Relaxed structures from a DFT study of a single Co adatom on Co(0001) with Mg in a quarter of its top layer

They can include metastable forms and reference structures, such as a clean host or a free molecule. Learned potentials proposed many of the starting structures, and made any amorphous part.

A clean slab (Co60Mg4, net moment 109.1 μB), relaxed in r2SCAN+rVV10 with the first 32 atoms held:
64
Lattice="9.8556 0 0 4.9278 8.5352 0 0 0 21.5" pbc="T T F"
Co 0 0 2
Co 2.464 0 2
Co 4.928 0 2
Co 7.392 0 2
Co 1.232 2.134 2
Co 3.696 2.134 2
Co 6.16 2.134 2
Co 8.624 2.134 2
Co 2.464 4.268 2
Co 4.928 4.268 2
Co 7.392 4.268 2
Co 9.856 4.268 2
Co 3.696 6.401 2
Co 6.16 6.401 2
Co 8.624 6.401 2
Co 11.088 6.401 2
Co 2.464 1.423 4.003
Co 4.928 1.423 4.003
Co 7.392 1.423 4.003
Co 9.856 1.423 4.003
Co 3.696 3.556 4.003
Co 6.16 3.556 4.003
Co 8.624 3.556 4.003
Co 11.088 3.556 4.003
Co 4.928 5.69 4.003
Co 7.392 5.69 4.003
Co 9.856 5.69 4.003
Co 12.319 5.69 4.003
Co 6.16 7.824 4.003
Co 8.624 7.824 4.003
Co 11.088 7.824 4.003
Co 13.551 7.824 4.003
Co 0 0 5.968
Co 4.928 0 5.968
Co 2.464 4.268 5.968
Co 7.392 4.268 5.968
Co 2.464 0.029 6.052
Co 7.392 0.029 6.052
Co 1.258 2.119 6.052
Co 3.67 2.119 6.052
Co 6.185 2.119 6.052
Co 8.598 2.119 6.052
Co 4.928 4.297 6.052
Co 9.856 4.297 6.052
Co 3.721 6.387 6.052
Co 6.134 6.387 6.052
Co 8.649 6.387 6.052
Co 11.062 6.387 6.052
Co 4.928 1.437 7.941
Co 9.856 1.437 7.941
Co 3.709 3.549 7.941
Co 6.147 3.549 7.941
Co 8.636 3.549 7.941
Co 11.075 3.549 7.941
Co 7.392 5.705 7.941
Co 12.319 5.705 7.941
Co 6.172 7.817 7.941
Co 8.611 7.817 7.941
Co 11.1 7.817 7.941
Co 13.539 7.817 7.941
Mg 2.464 1.423 8.961
Mg 7.392 1.423 8.961
Mg 4.928 5.69 8.961
Mg 9.856 5.69 8.961

A clean slab (Co60Mg4, net moment 103.2 μB), relaxed in RPBE with the first 32 atoms held:
64
Lattice="10.0624 0 0 5.0312 8.7143 0 0 0 21.9511" pbc="T T F"
Co 0 0 2.042
Co 2.516 0 2.042
Co 5.031 0 2.042
Co 7.547 0 2.042
Co 1.258 2.179 2.042
Co 3.773 2.179 2.042
Co 6.289 2.179 2.042
Co 8.805 2.179 2.042
Co 2.516 4.357 2.042
Co 5.031 4.357 2.042
Co 7.547 4.357 2.042
Co 10.062 4.357 2.042
Co 3.773 6.536 2.042
Co 6.289 6.536 2.042
Co 8.805 6.536 2.042
Co 11.32 6.536 2.042
Co 2.516 1.452 4.087
Co 5.031 1.452 4.087
Co 7.547 1.452 4.087
Co 10.062 1.452 4.087
Co 3.773 3.631 4.087
Co 6.289 3.631 4.087
Co 8.805 3.631 4.087
Co 11.32 3.631 4.087
Co 5.031 5.809 4.087
Co 7.547 5.809 4.087
Co 10.062 5.809 4.087
Co 12.578 5.809 4.087
Co 6.289 7.988 4.087
Co 8.805 7.988 4.087
Co 11.32 7.988 4.087
Co 13.836 7.988 4.087
Co 0 0 6.109
Co 5.031 0 6.109
Co 2.516 4.357 6.109
Co 7.547 4.357 6.109
Co 2.516 0.029 6.159
Co 7.547 0.029 6.159
Co 1.283 2.164 6.159
Co 3.748 2.164 6.159
Co 6.314 2.164 6.159
Co 8.78 2.164 6.159
Co 5.031 4.386 6.159
Co 10.062 4.386 6.159
Co 3.798 6.521 6.159
Co 6.264 6.521 6.159
Co 8.829 6.521 6.159
Co 11.295 6.521 6.159
Co 5.031 1.463 8.076
Co 10.062 1.463 8.076
Co 3.783 3.625 8.076
Co 6.279 3.625 8.076
Co 8.814 3.625 8.076
Co 11.311 3.625 8.076
Co 7.547 5.82 8.076
Co 12.578 5.82 8.076
Co 6.299 7.982 8.076
Co 8.795 7.982 8.076
Co 11.33 7.982 8.076
Co 13.826 7.982 8.076
Mg 2.516 1.452 8.994
Mg 7.547 1.452 8.994
Mg 5.031 5.809 8.994
Mg 10.062 5.809 8.994
